Relaxed surfaces of CaAl3 (P63/mmc)

Miller indices refer to the conventional cell with roughly a = 5.6 Å, c = 17.7 Å. A slab's termination, or an adsorbate's site, needn't be the most stable one. Unless it was free, the lattice is the bulk crystal's, which may come from another functional.

A (10-10) slab (54 Al and 18 Ca atoms), relaxed in r2SCAN:
72
Lattice="5.6072 0 0 0 17.908 0 0 0 28.0088" pbc="T T F"
Ca 0 9.607 7.443
Ca 0 17.255 7.443
Al 2.804 11.375 7.524
Al 2.804 15.487 7.524
Al 0 4.477 7.619
Ca 0 13.431 7.637
Al 1.355 2.262 8.364
Al 4.253 2.262 8.364
Al 1.355 6.692 8.364
Al 4.253 6.692 8.364
Al 2.804 4.477 8.84
Al 2.804 0.001 9.108
Al 2.804 8.953 9.108
Al 2.804 13.431 9.267
Al 1.371 11.191 9.923
Al 4.237 11.191 9.923
Al 1.371 15.671 9.923
Al 4.237 15.671 9.923
Ca 0 0.66 10.762
Al 2.804 2.334 10.77
Ca 0 4.477 10.846
Al 2.804 6.62 10.77
Ca 0 8.294 10.762
Al 0 13.431 10.783
Al 0 11.205 12.345
Al 0 15.657 12.345
Al 2.804 4.477 12.422
Ca 2.804 9.612 12.397
Ca 2.804 13.431 12.436
Ca 2.804 17.25 12.397
Al 1.415 2.284 13.189
Al 4.192 2.284 13.189
Al 1.415 6.67 13.189
Al 4.192 6.67 13.189
Al 0 0 14.004
Al 0 8.954 14.004
Al 0 13.431 13.955
Al 0 4.477 14.054
Al 1.415 11.238 14.819
Al 4.192 11.238 14.819
Al 1.415 15.624 14.819
Al 4.192 15.624 14.819
Ca 2.804 0.658 15.611
Ca 2.804 4.477 15.572
Ca 2.804 8.296 15.611
Al 2.804 13.431 15.587
Al 0 2.251 15.664
Al 0 6.703 15.664
Al 0 4.477 17.226
Ca 0 9.614 17.247
Al 2.804 11.288 17.239
Ca 0 13.431 17.162
Al 2.804 15.574 17.239
Ca 0 17.248 17.247
Al 1.371 2.237 18.086
Al 4.237 2.237 18.086
Al 1.371 6.717 18.086
Al 4.237 6.717 18.086
Al 2.804 4.477 18.742
Al 2.804 -0.001 18.901
Al 2.804 8.955 18.901
Al 2.804 13.431 19.169
Al 1.355 11.216 19.644
Al 4.253 11.216 19.644
Al 1.355 15.646 19.644
Al 4.253 15.646 19.644
Ca 0 4.477 20.372
Al 0 13.431 20.39
Al 2.804 2.421 20.484
Al 2.804 6.533 20.484
Ca 0 0.653 20.566
Ca 0 8.301 20.566

A (0001) slab (36 Al and 12 Ca atoms), relaxed in r2SCAN:
48
Lattice="5.6072 0 0 0 9.712 0 0 0 32.928" pbc="T T F"
Al 0 0.038 7.728
Ca 2.804 8.165 8.195
Ca 0 3.186 8.289
Al 1.398 5.666 9.807
Al 4.209 5.666 9.807
Al 0 8.06 9.793
Al 1.422 0.824 9.859
Al 4.185 0.824 9.859
Al 2.804 3.245 9.867
Al 2.804 1.617 12.015
Ca 0 3.24 12.031
Al 2.804 4.881 12.043
Al 0 6.5 11.981
Ca 2.804 8.099 12.074
Al 0 9.675 12.059
Al 1.435 0.813 14.224
Al 4.173 0.813 14.224
Al 2.804 3.211 14.214
Al 1.379 5.696 14.208
Al 4.229 5.696 14.208
Al 0 8.06 14.22
Ca 0 3.243 15.802
Ca 2.804 8.089 15.839
Al 2.804 4.851 16.448
Al 0 0.005 16.48
Ca 2.804 1.613 17.126
Ca 0 6.479 17.089
Al 0 1.645 18.714
Al 1.369 4.043 18.704
Al 4.238 4.043 18.704
Al 2.804 6.508 18.708
Al 1.425 8.872 18.72
Al 4.182 8.872 18.72
Ca 2.804 1.616 20.897
Al 0 3.239 20.913
Al 2.804 4.893 20.869
Ca 0 6.469 20.854
Al 2.804 8.068 20.947
Al 0 9.687 20.885
Al 0 1.611 23.061
Al 1.382 4.032 23.069
Al 4.226 4.032 23.069
Al 2.804 6.508 23.135
Al 1.405 8.902 23.121
Al 4.202 8.902 23.121
Ca 2.804 1.67 24.639
Ca 0 6.403 24.733
Al 2.804 4.818 25.2

A (11-24) slab (90 Al and 30 Ca atoms), relaxed in r2SCAN:
120
Lattice="9.712 0 0 0 21.1296 0 0 0 26.9426" pbc="T T F"
Al 3.308 4.131 7.772
Al 6.404 14.696 7.772
Ca 7.989 5.554 8.253
Ca 1.723 16.119 8.253
Al 6.603 0.718 8.712
Al 9.613 0.819 8.712
Al 5.608 3.259 8.69
Al 0.882 3.353 8.651
Al 4.777 6.12 8.718
Al 3.109 11.283 8.712
Al 0.099 11.384 8.712
Al 4.104 13.824 8.69
Al 8.83 13.918 8.651
Al 4.935 16.685 8.718
Ca 3.261 0.906 8.779
Al 8.894 8.839 8.758
Al 4.068 8.858 8.795
Ca 6.451 11.471 8.779
Al 0.818 19.404 8.758
Al 5.644 19.422 8.795
Ca 1.661 6.688 8.959
Ca 8.051 17.253 8.959
Al 6.48 8.076 9.727
Al 3.232 18.641 9.727
Al 8.043 2.715 9.843
Al 1.669 13.28 9.843
Ca 3.215 4.051 10.868
Ca 6.497 14.616 10.868
Al 9.686 4.621 11.009
Al 8.89 7.299 11.033
Al 0.026 15.186 11.009
Al 0.822 17.864 11.033
Al 0.814 1.934 11.097
Al 5.677 1.918 11.06
Al 4.004 7.293 11.098
Al 4.88 9.884 11.13
Al 8.076 9.877 11.11
Al 4.035 12.483 11.06
Al 8.898 12.499 11.097
Al 5.708 17.858 11.098
Al 1.636 20.442 11.11
Al 4.832 20.448 11.13
Ca 1.6 9.913 11.184
Ca 8.112 20.478 11.184
Ca 6.461 5.184 11.374
Ca 3.251 15.749 11.374
Al 3.214 1.18 12.286
Al 1.609 6.565 12.268
Al 6.498 11.745 12.286
Al 8.103 17.13 12.268
Ca 8.102 2.577 13.117
Ca 1.61 13.142 13.117
Al 5.69 0.447 13.486
Al 0.835 0.458 13.482
Al 4.856 3.125 13.471
Al 4.022 5.803 13.457
Al 8.877 5.792 13.461
Al 3.254 8.407 13.471
Ca 6.466 8.407 13.471
Al 9.65 8.407 13.471
Al 4.022 11.012 13.486
Al 8.877 11.022 13.482
Al 4.856 13.69 13.471
Al 0.835 16.357 13.461
Al 5.69 16.367 13.457
Al 0.062 18.972 13.471
Ca 3.247 18.972 13.471
Al 6.458 18.972 13.471
Ca 1.61 3.673 13.826
Ca 8.102 14.238 13.826
Al 6.498 5.07 14.656
Al 1.609 10.249 14.674
Al 3.214 15.635 14.656
Al 8.103 20.814 14.674
Ca 3.251 1.065 15.568
Ca 6.461 11.63 15.568
Al 8.898 4.315 15.846
Ca 1.6 6.901 15.758
Al 4.88 6.931 15.813
Al 8.076 6.937 15.832
Al 4.004 9.521 15.844
Al 0.814 14.88 15.846
Al 1.636 17.502 15.832
Al 4.832 17.496 15.813
Ca 8.112 17.466 15.758
Al 5.708 20.086 15.844
Al 0.026 1.628 15.933
Al 4.035 4.331 15.883
Al 8.89 9.516 15.91
Al 9.686 12.193 15.933
Al 5.677 14.896 15.883
Al 0.822 20.08 15.91
Ca 6.497 2.199 16.074
Ca 3.215 12.763 16.074
Al 1.669 3.535 17.1
Al 8.043 14.1 17.1
Al 6.48 8.739 17.216
Al 3.232 19.303 17.216
Ca 1.661 10.126 17.984
Ca 8.051 20.691 17.984
Al 4.068 7.957 18.148
Al 5.644 18.522 18.148
Al 4.935 0.13 18.224
Ca 6.451 5.343 18.164
Al 0.099 5.43 18.231
Al 3.109 5.531 18.231
Al 8.894 7.975 18.185
Al 4.777 10.695 18.224
Ca 3.261 15.908 18.164
Al 9.613 15.995 18.231
Al 6.603 16.096 18.231
Al 0.818 18.54 18.185
Al 8.83 2.896 18.292
Al 4.104 2.991 18.253
Al 0.882 13.461 18.292
Al 5.608 13.555 18.253
Ca 1.723 0.696 18.69
Ca 7.989 11.261 18.69
Al 6.404 2.118 19.17
Al 3.308 12.683 19.17

A (10-12) slab (54 Al and 18 Ca atoms), relaxed in r2SCAN:
72
Lattice="5.6072 0 0 0 20.372 0 0 0 27.826" pbc="T T F"
Al 0 3.844 7.613
Al 0 1.245 7.946
Al 1.442 6.009 7.94
Al 4.165 6.009 7.94
Ca 0 18.357 7.94
Ca 2.804 9.093 8.389
Ca 2.804 3.105 8.952
Al 0 13.313 9.006
Al 0 10.697 9.234
Al 1.418 15.611 9.287
Al 4.189 15.611 9.287
Al 0 7.807 9.472
Al 2.804 17.981 9.657
Al 1.418 0.067 9.945
Al 4.189 0.067 9.945
Al 0 5.05 10.099
Ca 2.804 12.678 10.323
Al 0 2.345 10.401
Ca 2.804 6.523 10.784
Al 1.428 9.487 11.315
Al 4.179 9.487 11.315
Ca 0 17.872 11.35
Al 0 14.565 11.42
Al 0 11.852 11.714
Al 2.804 1.59 11.787
Al 1.384 3.913 12.163
Al 4.224 3.913 12.163
Ca 2.804 15.935 12.225
Al 2.804 19.28 12.164
Ca 0 6.929 12.778
Al 2.804 11.052 13.122
Ca 0 0.844 13.278
Al 2.804 8.367 13.495
Al 1.413 13.352 13.538
Al 4.195 13.352 13.538
Al 2.804 5.556 13.913
Al 0 15.742 13.913
Al 2.804 2.745 14.331
Al 1.413 18.132 14.288
Al 4.195 18.132 14.288
Ca 0 10.268 14.548
Al 2.804 0.06 14.704
Ca 0 4.183 15.048
Ca 2.804 15.549 15.601
Al 1.384 7.199 15.663
Al 4.224 7.199 15.663
Al 2.804 12.204 15.662
Al 2.804 9.522 16.039
Al 0 19.632 16.112
Al 0 16.919 16.406
Al 1.428 1.625 16.511
Al 4.179 1.625 16.511
Ca 0 13.612 16.476
Ca 2.804 4.589 17.042
Al 0 8.767 17.425
Ca 2.804 18.806 17.503
Al 0 6.062 17.727
Al 1.418 11.044 17.881
Al 4.189 11.044 17.881
Al 2.804 13.503 18.169
Al 0 3.305 18.354
Al 1.418 15.873 18.539
Al 4.189 15.873 18.539
Al 0 0.415 18.592
Al 0 18.171 18.82
Ca 2.804 8.007 18.874
Ca 2.804 2.019 19.437
Al 1.442 5.103 19.886
Al 4.165 5.103 19.886
Al 0 9.867 19.88
Ca 0 13.127 19.886
Al 0 7.268 20.213

A (10-11) slab (54 Al and 18 Ca atoms), relaxed in r2SCAN with the first 24 atoms held:
72
Lattice="5.6072 0 0 2.8036 18.5547 0 0 0 28.5156" pbc="T T F"
Al 1.419 4.116 12.198
Al 4.188 4.116 12.198
Ca 2.804 7.166 12.197
Al 5.607 1.779 12.413
Al 5.607 8.727 12.6
Ca 5.607 16.232 12.978
Ca 2.804 10.845 13.194
Al 2.804 17.783 13.419
Al 5.607 6.1 13.585
Al 5.607 12.972 13.751
Ca 2.804 1.356 13.975
Ca 2.804 14.523 14.192
Al 5.607 3.473 14.57
Al 5.607 10.421 14.757
Ca 2.804 5.034 14.973
Al 1.419 8.084 14.972
Al 4.188 8.084 14.972
Al 5.607 0.932 15.538
Al 4.188 17.155 15.734
Al 7.026 17.155 15.734
Al 5.607 14.742 15.928
Al 4.188 12.329 16.123
Al 7.026 12.329 16.123
Al 2.804 9.997 16.319
Ca 5.609 8.348 7.408
Al 1.36 5.241 7.637
Al 4.246 5.242 7.633
Al 2.802 3.043 7.791
Al 2.807 10.061 7.917
Ca 2.804 17.515 8.253
Ca 5.609 12.064 8.549
Al 2.803 0.527 8.671
Al 2.804 7.309 8.817
Al 2.806 14.193 8.994
Ca 5.607 2.7 9.332
Ca 5.608 15.768 9.496
Al 2.804 4.77 9.945
Al 2.807 11.668 10.086
Al 4.237 9.31 10.208
Al 6.981 9.311 10.208
Ca 5.608 6.349 10.33
Al 2.803 2.192 10.85
Al 4.214 18.422 11.01
Al 7 18.424 11.008
Al 2.804 16.003 11.205
Al 4.224 13.616 11.402
Al 6.993 13.615 11.406
Al 5.607 11.261 11.599
Ca 5.609 5.883 16.913
Al 1.372 2.848 16.952
Al 4.235 2.848 16.955
Al 2.802 0.474 17.103
Al 2.805 7.504 17.322
Ca 2.804 14.941 17.587
Ca 5.606 9.595 17.817
Al 5.605 16.458 18.066
Al 2.806 4.808 18.384
Al 2.802 11.68 18.434
Ca 2.802 18.515 18.647
Ca 5.606 13.322 19.003
Al 2.802 2.111 19.255
Al 1.356 6.84 19.641
Al 4.256 6.843 19.636
Al 2.804 9.11 19.743
Ca 5.607 3.785 19.772
Al 5.603 18.224 20.15
Al 4.182 15.953 20.353
Al 7.029 15.952 20.351
Al 2.803 13.519 20.511
Al 4.226 11.142 20.799
Al 6.985 11.14 20.796
Al 5.608 8.801 20.943

A (20-21) slab (90 Al and 30 Ca atoms), relaxed in r2SCAN with the first 55 atoms held:
120
Lattice="5.6072 0 0 2.8036 36.1437 0 0 0 28.5031" pbc="T T F"
Al 5.607 10.045 11.731
Al 4.222 28.113 11.76
Al 6.992 28.113 11.76
Al 2.804 34.839 11.846
Al 1.419 5.421 11.931
Al 4.188 5.421 11.931
Ca 2.804 12.222 12.046
Al 2.804 23.489 11.96
Ca 5.607 25.089 12.157
Al 5.607 14.404 12.322
Al 5.607 3.132 12.447
Al 4.222 32.472 12.351
Al 6.992 32.472 12.351
Ca 2.804 15.999 12.558
Al 5.607 30.185 12.848
Al 5.607 7.568 13.049
Al 2.804 21.095 13.249
Ca 5.607 35.281 13.539
Al 5.607 12.004 13.65
Al 4.188 18.808 13.746
Al 7.026 18.808 13.746
Al 5.607 0.732 13.775
Ca 2.804 26.191 13.94
Ca 2.804 2.914 14.051
Al 5.607 27.791 14.137
Al 1.419 9.715 14.166
Al 4.188 9.715 14.166
Al 5.607 16.441 14.252
Al 4.188 23.166 14.337
Al 7.026 23.166 14.337
Al 5.607 5.091 14.366
Ca 2.804 29.968 14.452
Ca 2.804 6.691 14.563
Al 5.607 32.149 14.728
Al 1.419 14.074 14.757
Al 4.188 14.074 14.757
Al 5.607 20.877 14.853
Ca 2.804 33.744 14.964
Al 2.804 11.787 15.254
Al 5.607 25.314 15.455
Al 5.607 2.697 15.655
Ca 2.804 16.883 15.945
Al 5.607 29.75 16.056
Al 1.385 0.41 16.152
Al 4.222 0.41 16.152
Al 5.607 18.478 16.181
Ca 5.607 7.792 16.346
Al 2.804 9.393 16.543
Ca 2.804 20.66 16.457
Al 4.188 27.461 16.572
Al 7.026 27.461 16.572
Al 1.385 4.768 16.743
Al 4.222 4.768 16.743
Al 5.607 34.186 16.658
Al 5.607 22.836 16.772
Al 2.801 14.954 7.608
Ca 5.607 16.582 7.676
Al 5.605 21.718 8.532
Al 2.797 12.651 8.793
Al 4.252 19.413 8.956
Al 6.964 19.414 8.959
Ca 5.608 26.848 9.082
Ca 5.609 3.62 9.447
Al 1.405 10.351 9.381
Al 4.199 10.359 9.378
Al 2.804 17.094 9.384
Al 2.802 28.585 9.377
Al 2.802 5.567 9.541
Ca 5.605 7.378 9.622
Al 4.249 23.815 9.586
Al 6.969 23.817 9.579
Ca 5.606 30.631 9.747
Al 2.809 21.547 9.774
Al 2.805 32.693 9.927
Al 1.388 14.751 9.975
Al 4.219 14.75 9.976
Ca 5.607 34.408 10.121
Al 5.612 12.454 10.267
Al 2.805 25.993 10.627
Al 2.806 3.243 10.8
Ca 5.607 17.515 11.127
Al 2.799 30.404 11.327
Al 1.422 1.061 11.366
Al 4.189 1.061 11.365
Al 2.806 19.163 11.368
Ca 2.802 8.416 11.522
Ca 5.607 21.301 11.72
Ca 5.608 11.595 16.787
Ca 2.806 24.466 16.882
Al 2.8 13.721 17.137
Al 2.81 2.473 17.176
Al 4.191 31.813 17.168
Al 7.023 31.813 17.162
Ca 5.607 15.385 17.383
Al 2.801 29.612 17.721
Al 2.806 6.893 17.88
Al 5.605 20.497 18.25
Ca 2.801 34.617 18.388
Al 4.215 18.19 18.522
Al 7 18.192 18.522
Al 2.802 0.184 18.579
Al 2.798 11.343 18.743
Ca 5.609 2.241 18.75
Al 1.36 9.074 18.919
Al 4.245 9.071 18.923
Ca 5.607 25.507 18.889
Al 2.8 27.206 18.968
Al 2.807 4.298 19.117
Al 2.804 15.828 19.114
Ca 5.607 29.25 19.066
Al 4.213 22.614 19.163
Al 7.006 22.612 19.16
Ca 5.61 6.04 19.418
Al 4.248 13.484 19.546
Al 1.358 13.489 19.553
Al 2.814 20.314 19.708
Al 5.61 11.177 19.964
Al 2.801 24.696 20.102
Ca 5.607 16.348 20.811
Al 2.806 17.988 20.877

A (20-23) slab (90 Al and 30 Ca atoms), relaxed in r2SCAN with the first 43 atoms held:
120
Lattice="5.6072 0 0 2.8036 38.6654 0 0 0 26.6402" pbc="T T F"
Ca 5.607 25.486 11.195
Al 5.607 38.329 11.198
Al 2.804 21.345 11.258
Al 2.804 9.192 11.536
Al 4.222 28.513 11.564
Al 6.992 28.513 11.564
Al 2.804 30.859 11.633
Ca 5.607 35 11.57
Ca 5.607 1.708 12.008
Al 2.804 6.465 12.196
Ca 5.607 11.221 12.383
Ca 2.804 16.595 12.821
Al 5.607 20.735 12.758
Al 4.188 23.081 12.828
Al 7.026 23.081 12.828
Al 2.804 3.737 12.855
Al 5.607 30.249 13.133
Al 2.804 13.266 13.193
Ca 2.804 26.109 13.196
Al 4.222 32.588 13.221
Al 6.992 32.588 13.221
Al 2.804 35.006 13.32
Ca 5.607 5.238 13.444
Al 5.607 18.081 13.447
Al 4.222 37.425 13.42
Al 6.992 37.425 13.42
Al 2.804 1.098 13.508
Al 1.385 8.266 13.813
Al 4.222 8.266 13.813
Ca 5.607 14.752 13.819
Al 5.607 27.61 13.785
Al 2.804 10.612 13.882
Ca 2.804 20.126 14.257
Al 5.607 24.882 14.445
Ca 2.804 29.639 14.632
Al 5.607 0.488 15.007
Al 1.419 2.834 15.077
Al 4.188 2.834 15.077
Al 5.607 22.155 15.104
Ca 5.607 35.013 15.07
Ca 2.804 5.861 15.445
Al 5.607 10.002 15.382
Al 5.607 31.684 15.442
Ca 2.801 3.534 7.701
Al 5.606 5.387 8.259
Ca 5.607 18.428 8.3
Al 2.8 22.524 8.339
Al 4.24 24.737 8.405
Al 6.972 24.739 8.406
Ca 5.608 27.837 8.623
Al 5.605 15.069 8.745
Al 2.806 32.012 8.731
Ca 2.804 7.136 8.791
Al 4.22 34.305 8.767
Al 6.996 34.303 8.764
Al 1.412 0.56 8.925
Al 4.197 0.559 8.927
Al 2.806 19.911 8.898
Al 5.608 36.769 8.905
Al 5.606 2.812 8.954
Al 1.389 10.092 9.332
Al 4.216 10.093 9.331
Al 5.606 12.49 9.329
Ca 2.803 16.501 9.282
Al 2.802 29.465 9.314
Ca 5.607 22.021 9.826
Al 2.801 26.661 9.823
Ca 5.609 31.535 10.152
Ca 2.805 36.789 10.398
Al 2.807 2.31 10.538
Al 1.388 4.672 10.539
Al 4.218 4.67 10.538
Al 2.802 11.897 10.709
Al 2.805 23.993 10.655
Ca 5.607 7.675 10.913
Al 1.403 14.191 11.009
Al 4.203 14.193 11.009
Al 2.804 33.54 10.989
Al 5.608 16.609 11.072
Al 1.419 19 11.131
Al 4.188 18.999 11.134
Al 1.386 12.357 15.501
Al 4.222 12.356 15.498
Al 2.801 14.77 15.58
Al 1.399 17.195 15.645
Al 4.207 17.194 15.647
Ca 2.803 23.698 15.634
Al 2.803 36.468 15.656
Al 5.609 7.35 15.98
Al 5.609 19.5 15.963
Al 4.19 26.674 16.101
Al 7.026 26.675 16.094
Al 5.607 29.031 16.097
Ca 2.802 33.201 16.254
Ca 5.608 38.465 16.489
Al 5.611 4.688 16.816
Ca 2.805 9.333 16.824
Al 5.608 1.879 17.324
Al 2.801 18.92 17.332
Ca 5.607 14.878 17.355
Al 4.206 21.318 17.364
Al 7.013 21.32 17.355
Al 5.605 11.439 17.733
Al 2.804 28.495 17.711
Al 4.216 30.764 17.728
Al 6.997 30.765 17.728
Al 5.605 33.22 17.741
Al 2.804 16.319 17.898
Ca 5.607 24.205 17.859
Al 4.215 35.692 17.884
Al 6.998 35.693 17.883
Al 2.806 37.991 17.909
Ca 2.804 3.509 18.016
Al 1.443 6.611 18.233
Al 4.169 6.613 18.233
Al 5.611 8.825 18.3
Ca 2.804 12.943 18.335
Al 2.795 25.823 18.351
Al 2.805 23.107 18.796
Ca 5.607 27.802 18.939

A (11-23) slab (90 Al and 30 Ca atoms), relaxed in r2SCAN with the first 47 atoms held:
120
Lattice="9.712 0 0 4.856 19.7848 0 0 0 28.3093" pbc="T T F"
Al 8.074 3.659 11.917
Al 8.893 13.544 11.933
Al 4.037 13.559 11.902
Ca 12.949 16.812 11.9
Al 4.856 10.965 12.251
Al 8.093 10.965 12.251
Ca 11.331 10.965 12.251
Ca 3.237 5.119 12.603
Al 4.037 8.371 12.601
Al 8.893 8.386 12.57
Al 8.074 18.271 12.585
Al 9.712 5.721 12.886
Al 0.819 3.056 13.202
Al 5.675 3.07 13.171
Ca 6.475 6.323 13.169
Al 6.494 12.956 13.186
Al 1.619 0.477 13.52
Al 4.856 0.477 13.52
Ca 8.093 0.477 13.52
Al 5.675 17.682 13.839
Al 11.35 7.783 13.854
Ca 11.331 14.415 13.872
Al 10.531 17.668 13.87
Al 4.856 15.017 14.155
Al 8.893 12.367 14.44
Ca 8.093 15.62 14.438
Al 3.218 2.467 14.455
Al 4.037 12.352 14.471
Al 3.237 9.773 14.789
Ca 6.475 9.773 14.789
Al 9.712 9.773 14.789
Ca 8.093 3.927 15.141
Al 4.037 7.194 15.108
Al 8.893 7.179 15.138
Al 12.93 17.079 15.123
Al 4.856 4.529 15.423
Al 0.819 1.879 15.708
Al 5.675 1.864 15.739
Ca 1.619 5.131 15.706
Al 11.35 11.764 15.724
Al 4.856 19.07 16.058
Ca 8.093 19.07 16.058
Al 11.331 19.07 16.058
Al 6.494 6.591 16.392
Ca 6.475 13.223 16.409
Al 5.675 16.476 16.407
Al 10.531 16.49 16.376
Al 3.241 0.785 7.59
Al 10.466 5.214 8.214
Al 1.775 2.825 8.311
Al 4.693 2.854 8.434
Ca 8.156 2.78 8.565
Ca 11.404 16.778 8.699
Al 0.881 0.306 8.837
Al 5.573 0.285 8.828
Al 11.332 10.151 8.781
Al 4.845 17.419 9.169
Ca 8.033 17.915 9.261
Al 3.177 4.921 9.371
Al 8.881 14.675 9.384
Al 3.12 12.224 9.488
Al 9.895 12.241 9.535
Al 4.101 14.716 9.467
Ca 6.482 12.228 9.783
Ca 8.039 6.398 9.934
Al 12.908 19.462 9.851
Al 3.961 9.67 10.065
Al 8.986 9.679 10.096
Al 4.803 6.947 10.416
Ca 11.355 7.501 10.471
Al 5.649 4.258 10.596
Al 10.525 4.172 10.675
Al 11.377 14.221 10.659
Al 6.454 1.626 11.005
Al 9.703 1.605 11.049
Ca 3.223 1.652 11.092
Al 6.497 9.036 11.078
Al 5.717 18.83 11.321
Al 10.505 18.836 11.268
Ca 6.5 15.594 11.365
Al 9.734 16.183 11.616
Al 9.7 13.839 16.718
Al 8.086 1.275 17.035
Al 4.007 11.165 17.007
Ca 12.928 14.429 16.968
Al 8.938 11.169 17.073
Ca 11.344 8.538 17.305
Al 4.905 8.608 17.3
Al 8.077 8.631 17.283
Ca 3.223 2.777 17.623
Al 4.061 6.042 17.67
Al 8.925 6.037 17.684
Al 8.069 15.852 17.691
Al 9.724 3.376 17.965
Al 0.839 0.686 18.234
Ca 6.524 3.955 18.217
Al 5.656 0.678 18.286
Al 6.531 10.542 18.525
Ca 13.013 17.836 18.578
Al 9.617 17.888 18.717
Al 5.642 15.258 18.82
Al 6.592 17.812 18.843
Al 1.673 5.359 18.907
Al 10.538 15.38 18.934
Ca 11.404 12.054 19.077
Al 4.871 12.582 19.159
Al 3.996 9.889 19.518
Al 9.034 9.876 19.494
Ca 8.045 13.239 19.607
Al 3.197 0.204 19.656
Ca 6.522 7.337 19.777
Al 4.118 4.843 20.078
Al 3.155 7.333 20.099
Al 9.953 7.316 20.113
Al 8.903 4.881 20.212
Ca 8.031 1.6 20.298
Al 4.855 2.231 20.381
Al 5.625 19.437 20.678
Al 11.382 9.431 20.816
Ca 1.712 2.793 20.876

A (10-11) slab (108 Al and 36 Ca atoms), relaxed in r2SCAN:
144
Lattice="11.2145 0 0 2.8036 18.5547 0 0 0 29.0803" pbc="T T F"
Al 11.214 8.591 7.68
Al 11.216 15.345 7.77
Al 5.607 15.402 7.76
Ca 2.795 16.968 8.032
Ca 8.42 16.965 8.042
Ca 2.831 3.896 8.123
Ca 8.391 3.903 8.122
Al 5.607 5.775 8.439
Al 11.212 5.961 8.446
Al 11.22 12.876 8.638
Al 5.606 12.958 8.647
Ca 2.857 7.617 8.721
Ca 8.358 7.617 8.722
Al 9.754 10.534 8.793
Al 12.68 10.533 8.784
Al 4.254 10.611 8.941
Al 6.963 10.61 8.952
Al 11.214 3.394 9.403
Al 5.618 3.344 9.507
Al 1.383 1.129 9.622
Al 4.229 1.099 9.64
Al 7.002 1.093 9.625
Al 9.827 1.128 9.626
Al 11.216 17.249 9.8
Al 5.605 17.263 9.807
Al 2.785 12.548 10.042
Al 8.428 12.547 10.042
Al 9.803 14.849 10.071
Al 12.628 14.849 10.071
Al 4.186 14.88 10.078
Al 7.027 14.876 10.078
Al 1.399 5.383 10.772
Al 4.221 5.386 10.779
Al 6.995 5.393 10.782
Al 9.817 5.386 10.778
Ca 5.609 8.408 10.808
Ca 11.216 8.41 10.865
Al 2.837 3.025 11.058
Al 8.374 3.03 11.063
Al 2.82 10.034 11.186
Al 8.398 10.037 11.2
Ca 2.801 17.491 11.538
Ca 8.416 17.467 11.552
Ca 5.613 12.144 11.827
Ca 11.209 12.134 11.824
Al 2.813 0.465 11.983
Al 8.402 0.461 11.978
Al 2.811 7.367 12.163
Al 8.402 7.369 12.167
Al 2.803 14.249 12.338
Al 8.414 14.227 12.337
Ca 11.215 2.658 12.593
Ca 5.606 2.613 12.658
Ca 5.607 15.788 12.847
Ca 11.213 15.784 12.845
Al 2.806 4.754 13.175
Al 8.408 4.762 13.182
Al 2.804 11.735 13.358
Al 8.418 11.723 13.392
Ca 5.606 6.291 13.591
Ca 11.217 6.293 13.582
Al 4.22 9.376 13.571
Al 6.996 9.368 13.572
Al 9.824 9.369 13.577
Al 12.605 9.374 13.577
Al 2.795 2.205 14.119
Al 8.422 2.206 14.107
Al 4.218 18.427 14.304
Al 6.995 18.424 14.316
Al 9.827 18.426 14.318
Al 12.6 18.426 14.311
Al 2.805 16.021 14.53
Al 8.41 16.005 14.551
Al 4.219 13.602 14.764
Al 6.996 13.599 14.777
Al 9.829 13.6 14.769
Al 12.602 13.6 14.762
Al 5.615 11.266 14.961
Al 11.203 11.265 14.973
Al 1.415 4.103 15.509
Al 4.191 4.096 15.509
Al 7.02 4.097 15.503
Al 9.801 4.102 15.503
Ca 2.805 7.181 15.49
Ca 8.409 7.178 15.498
Al 5.607 1.737 15.722
Al 11.207 1.748 15.688
Al 5.605 8.717 15.905
Al 11.217 8.709 15.898
Ca 5.607 16.238 16.234
Ca 11.216 16.242 16.236
Ca 2.805 10.858 16.422
Ca 8.411 10.813 16.487
Al 2.8 17.799 16.743
Al 8.411 17.777 16.742
Al 5.6 6.104 16.917
Al 11.223 6.102 16.913
Al 5.598 13.006 17.097
Al 11.223 13.01 17.102
Ca 2.797 1.327 17.253
Ca 8.416 1.337 17.256
Ca 8.413 14.535 17.542
Ca 2.799 14.559 17.528
Al 5.591 3.437 17.894
Al 11.228 3.434 17.88
Al 5.574 10.446 18.022
Al 11.251 10.442 18.018
Ca 8.409 5.061 18.215
Ca 2.802 5.063 18.273
Al 1.416 8.079 18.298
Al 4.189 8.085 18.301
Al 7.012 8.088 18.308
Al 9.809 8.085 18.302
Al 5.626 0.923 19.038
Al 11.198 0.925 19.039
Al 4.188 17.15 19.002
Al 7.028 17.146 19.002
Al 9.801 17.176 19.009
Al 12.626 17.177 19.01
Al 5.61 14.763 19.274
Al 11.213 14.776 19.28
Al 4.182 12.372 19.44
Al 7.027 12.342 19.458
Al 9.798 12.343 19.454
Al 12.623 12.378 19.455
Al 2.793 10.127 19.573
Al 8.411 10.077 19.677
Al 1.448 2.862 20.128
Al 4.157 2.86 20.139
Al 6.945 2.938 20.296
Al 9.871 2.937 20.288
Al 2.805 0.513 20.434
Al 8.405 0.595 20.443
Ca 5.554 5.855 20.359
Ca 11.268 5.854 20.359
Al 8.414 7.51 20.634
Al 2.804 7.696 20.641
Ca 5.58 9.575 20.957
Ca 11.234 9.568 20.958
Ca 2.794 15.061 21.038
Ca 8.42 15.058 21.048
Al 5.608 16.624 21.321
Al 11.213 16.681 21.31
Al 8.411 4.88 21.401
